Relaxed structures: Cmcm AgCuS(110) on I-42d CuInSe2(110)

3 cells of AgCuS(110) on 2 of CuInSe2(110), with [001] along [1-10]; the film is strained by +0.9% and −0.5% in the plane and +0.1% along its normal. The learned potential PET-MAD placed the film on the substrate, for up to three pairs of terminations. DFT then relaxed up to 6 Å on each side of the interface, with the rest of the substrate held and the rest of the film rigid, and the same atoms of each slab alone.

The interface (42 Ag, 64 Cu, 22 In, 42 S and 44 Se atoms), relaxed in r2SCAN+rVV10:
214
Lattice="4.7131 6.689 0 -9.4933 6.689 0 0 0 60.48" pbc="T T F"
Se -6.941 7.616 7.466
Se 0.162 7.616 7.466
Se -2.388 4.078 7.633
Se -4.778 10.767 7.633
In -9.012 6.515 8.337
In -1.908 6.515 8.337
Cu -6.826 9.763 8.354
Cu 0.277 9.763 8.354
Cu -6.184 6.815 9.575
Cu 0.919 6.815 9.575
Se -5.91 4.343 9.678
Se 1.193 4.343 9.678
In -1.187 3.265 9.78
In -3.577 9.954 9.78
Se -3.761 7.378 9.91
Se 3.342 7.378 9.91
Se -7.209 7.451 11.679
Se -0.106 7.451 11.679
In -4.744 3.377 11.802
In 2.359 3.377 11.802
Cu -2.399 6.683 11.786
Cu 4.705 6.683 11.786
Se -2.302 4.273 11.936
Se -4.692 10.962 11.936
Se -1.115 0.937 13.727
Se -3.506 7.626 13.727
Cu -1.195 3.345 13.85
In -5.942 6.689 13.85
In 1.161 6.689 13.85
Cu -3.585 10.034 13.85
Se 1.099 4.08 13.974
Se -1.291 10.769 13.974
Se -2.453 4.08 15.773
Se -4.843 10.769 15.773
In 0 0 15.896
Cu -4.747 3.344 15.896
Cu 2.357 3.344 15.896
In -2.39 6.689 15.896
Se -7.057 7.626 16.02
Se 0.046 7.626 16.02
Se -5.862 4.282 17.818
Se 1.241 4.282 17.818
In -1.195 3.345 17.942
Cu -5.942 6.689 17.942
Cu 1.161 6.689 17.942
In -3.585 10.034 17.942
Se -3.648 7.424 18.065
Se 3.455 7.424 18.065
Se -7.199 7.424 19.864
Se -0.096 7.424 19.864
Cu 0 0 19.987
In -4.747 3.344 19.987
In 2.357 3.344 19.987
Cu -2.39 6.689 19.987
Se -2.31 4.282 20.111
Se -4.701 10.971 20.111
Se -1.115 0.937 21.91
Se -3.506 7.626 21.91
Cu -1.195 3.345 22.033
In -5.942 6.689 22.033
In 1.161 6.689 22.033
Cu -3.585 10.034 22.033
Se 1.099 4.08 22.157
Se -1.291 10.769 22.157
Se -2.469 4.074 23.933
Se -4.8 10.755 23.966
Cu -4.773 3.387 24.118
In -2.406 6.676 24.077
Cu -7.097 10.032 24.06
In -4.778 13.36 24.05
Se -7.064 7.624 24.2
Se 0.009 7.663 24.182
Se 1.197 4.403 25.861
In -1.191 3.365 26.099
Se -5.765 4.314 26.113
In -3.457 10.035 26.112
Cu -6.065 6.707 26.207
Cu 1.031 6.789 26.176
Se -3.729 7.437 26.209
Se 3.37 7.444 26.15
Cu -4.553 13.132 27.546
Cu -2.098 6.53 27.593
In -6.921 9.829 27.589
In -4.519 3.241 28.212
Se -7.205 7.41 28.19
Se -0.028 7.358 28.215
Se -2.124 4.3 28.299
Se -4.694 10.88 28.27
Cu -9.367 6.627 30.008
Ag -5.642 7.078 30.296
S 3.014 7.726 30.364
Cu 0.84 6.914 30.465
Cu -6.024 4.391 30.655
S -4.299 3.177 30.81
S -7.775 5.559 30.988
Ag -1.989 4.026 31.342
Ag 2.938 5.33 31.327
Ag -1.461 8.2 31.258
Ag -3.792 9.899 31.31
Ag 0.245 2.158 31.61
S -6.931 9.646 31.73
S -3.805 7.456 31.848
S -0.261 5.651 31.942
Cu 2.677 7.868 32.603
Cu -0.326 10.155 32.905
Cu 1.193 4.167 33.092
Cu -2.075 6.327 33.089
Cu -5.408 8.537 33.07
Cu -3.626 12.272 33.12
S 4.247 6.758 33.992
S 1.263 8.959 33.985
S -1.937 11.128 34.038
Ag -1.27 3.332 34.301
Ag -4.591 5.715 34.471
Ag -5.629 11.021 34.457
Ag 0.889 6.59 34.584
Ag -7.753 7.776 34.62
Ag -2.061 8.762 34.699
S 0.817 4.182 35.305
S -2.347 6.412 35.305
S -5.511 8.641 35.305
Cu 4.301 6.727 36.21
Cu 1.136 8.957 36.21
Cu -2.028 11.186 36.21
Cu -0.766 5.292 36.472
Cu -3.931 7.521 36.472
Cu -7.095 9.751 36.472
S 2.722 7.832 37.377
S -0.443 10.062 37.377
S -3.607 12.291 37.377
Ag 0.187 2.118 38.043
Ag -2.978 4.347 38.043
Ag 2.547 5.462 38.045
Ag -6.142 6.577 38.043
Ag -0.618 7.692 38.045
Ag -3.782 9.921 38.045
S -0.799 5.321 38.705
S -3.963 7.55 38.705
S -7.127 9.78 38.705
Cu 2.685 7.865 39.609
Cu -0.479 10.095 39.609
Cu -3.644 12.325 39.609
Cu 0.782 4.201 39.871
Cu -2.382 6.43 39.871
Cu -5.547 8.66 39.871
S 4.27 6.741 40.776
S 1.106 8.97 40.776
S -2.059 11.2 40.776
Ag -1.429 3.256 41.443
Ag -4.594 5.486 41.443
Ag 0.931 6.601 41.444
Ag -7.758 7.716 41.443
Ag -2.234 8.831 41.444
Ag -5.398 11.06 41.444
S 0.75 4.23 42.105
S -2.414 6.459 42.105
S -5.579 8.689 42.105
Cu 4.233 6.774 43.009
Cu 1.069 9.004 43.009
Cu -2.095 11.234 43.009
Cu -0.834 5.339 43.271
Cu -3.998 7.569 43.271
Cu -7.163 9.799 43.271
S 2.654 7.879 44.176
S -0.51 10.109 44.176
S -3.675 12.339 44.176
Ag 0.119 2.165 44.843
Ag -3.045 4.395 44.843
Ag 2.479 5.51 44.844
Ag -6.21 6.625 44.843
Ag -0.685 7.739 44.844
Ag -3.849 9.969 44.844
S -0.866 5.368 45.504
S -4.031 7.598 45.504
S -7.195 9.828 45.504
Cu 2.617 7.913 46.409
Cu -0.547 10.143 46.409
Cu -3.711 12.372 46.409
Cu 0.714 4.248 46.671
Cu -2.45 6.478 46.671
Cu -5.614 8.708 46.671
S 4.203 6.788 47.576
S 1.038 9.018 47.576
S -2.126 11.248 47.576
Ag -1.485 3.241 48.289
Ag -4.649 5.471 48.289
Ag 0.936 6.65 48.3
Ag -7.814 7.701 48.289
Ag -2.229 8.88 48.3
Ag -5.393 11.11 48.3
S 0.668 4.275 48.905
S -2.497 6.505 48.905
S -5.661 8.735 48.905
Cu 4.225 6.776 49.808
Cu 1.061 9.005 49.808
Cu -2.103 11.235 49.808
Cu -0.906 5.383 50.025
Cu -4.071 7.612 50.025
Cu -7.235 9.842 50.025
S 2.645 7.89 51.036
S -0.519 10.12 51.036
S -3.684 12.35 51.036
Ag 0.147 2.045 51.537
Ag -3.017 4.275 51.537
Ag 2.589 5.523 51.538
Ag -6.182 6.504 51.537
Ag -0.575 7.753 51.538
Ag -3.74 9.983 51.538
S 2.173 3.222 52.306
S -0.992 5.452 52.306
S -4.156 7.682 52.306
Cu 0.578 4.319 53.035
Cu -2.586 6.548 53.035
Cu -5.751 8.778 53.035

The strained slab of Cmcm AgCuS(110) alone (42 Ag, 42 Cu and 42 S atoms), relaxed in r2SCAN+rVV10:
126
Lattice="4.7131 6.689 0 -9.4933 6.689 0 0 0 35.84" pbc="T T F"
S -3.42 11.893 6.411
S 2.677 7.596 6.87
S 0.155 9.828 6.892
Cu 4.596 6.615 7.008
Cu -1.682 10.913 7.122
Ag -7.025 7.267 7.348
Ag 2.6 5.157 7.622
Cu 0.348 7.703 7.614
Ag -4.483 9.976 7.581
Ag -0.293 2.499 7.744
Ag -2.787 4.586 7.778
S -0.522 5.633 7.766
S -4.447 7.415 7.756
Ag -2.151 8.345 8.116
S -7.406 9.609 8.344
Cu -3.511 12.114 8.96
Cu 2.702 7.628 9.138
Cu -0.333 10.074 9.087
Cu 0.593 4.478 9.372
Cu -5.564 8.376 9.419
Cu -1.497 6.167 9.618
Ag -4.385 5.922 9.984
S 4.42 6.556 10.249
S 1.265 8.909 10.308
S -1.856 11.178 10.289
Ag -1.297 3.174 10.849
Ag -5.26 10.895 10.811
Ag -7.686 7.571 11.017
Ag -2.007 8.774 11.004
Ag 1.051 6.562 11.088
S 0.822 4.154 11.6
S -2.342 6.384 11.6
S -5.507 8.614 11.6
Cu 4.306 6.699 12.504
Cu 1.141 8.929 12.504
Cu -2.023 11.159 12.504
Cu -0.762 5.264 12.766
Cu -3.926 7.494 12.766
Cu -7.091 9.723 12.766
S 2.726 7.804 13.671
S -0.438 10.034 13.671
S -3.602 12.264 13.671
Ag 0.191 2.09 14.338
Ag -2.973 4.32 14.338
Ag 2.551 5.434 14.339
Ag -6.137 6.549 14.338
Ag -0.613 7.664 14.339
Ag -3.777 9.894 14.339
S -0.794 5.293 14.999
S -3.958 7.523 14.999
S -7.123 9.752 14.999
Cu 2.69 7.838 15.904
Cu -0.475 10.067 15.904
Cu -3.639 12.297 15.904
Cu 0.787 4.173 16.166
Cu -2.378 6.403 16.166
Cu -5.542 8.632 16.166
S 4.275 6.713 17.071
S 1.11 8.943 17.071
S -2.054 11.172 17.071
Ag -1.425 3.229 17.738
Ag -4.589 5.458 17.738
Ag 0.936 6.573 17.739
Ag -7.753 7.688 17.738
Ag -2.229 8.803 17.739
Ag -5.393 11.032 17.739
S 0.755 4.202 18.399
S -2.41 6.432 18.399
S -5.574 8.661 18.399
Cu 4.238 6.747 19.303
Cu 1.074 8.976 19.303
Cu -2.091 11.206 19.303
Cu -0.829 5.312 19.565
Cu -3.994 7.541 19.565
Cu -7.158 9.771 19.565
S 2.659 7.852 20.471
S -0.506 10.081 20.471
S -3.67 12.311 20.471
Ag 0.124 2.138 21.137
Ag -3.04 4.367 21.137
Ag 2.484 5.482 21.138
Ag -6.205 6.597 21.137
Ag -0.68 7.712 21.138
Ag -3.845 9.941 21.138
S -0.861 5.34 21.799
S -4.026 7.57 21.799
S -7.19 9.8 21.799
Cu 2.622 7.885 22.703
Cu -0.542 10.115 22.703
Cu -3.707 12.345 22.703
Cu 0.719 4.221 22.965
Cu -2.445 6.45 22.965
Cu -5.61 8.68 22.965
S 4.207 6.761 23.87
S 1.043 8.99 23.87
S -2.121 11.22 23.87
Ag -1.48 3.214 24.583
Ag -4.645 5.443 24.583
Ag 0.941 6.622 24.595
Ag -7.809 7.673 24.583
Ag -2.224 8.852 24.595
Ag -5.388 11.082 24.595
S 0.672 4.248 25.2
S -2.492 6.477 25.2
S -5.657 8.707 25.2
Cu 4.23 6.748 26.103
Cu 1.066 8.978 26.103
Cu -2.099 11.207 26.103
Cu -0.902 5.355 26.319
Cu -4.066 7.585 26.319
Cu -7.231 9.814 26.319
S 2.65 7.863 27.331
S -0.514 10.092 27.331
S -3.679 12.322 27.331
Ag 0.152 2.017 27.831
Ag -3.013 4.247 27.831
Ag 2.594 5.496 27.832
Ag -6.177 6.477 27.831
Ag -0.57 7.725 27.832
Ag -3.735 9.955 27.832
S 2.178 3.195 28.6
S -0.987 5.424 28.6
S -4.151 7.654 28.6
Cu 0.583 4.291 29.329
Cu -2.581 6.52 29.329
Cu -5.746 8.75 29.329
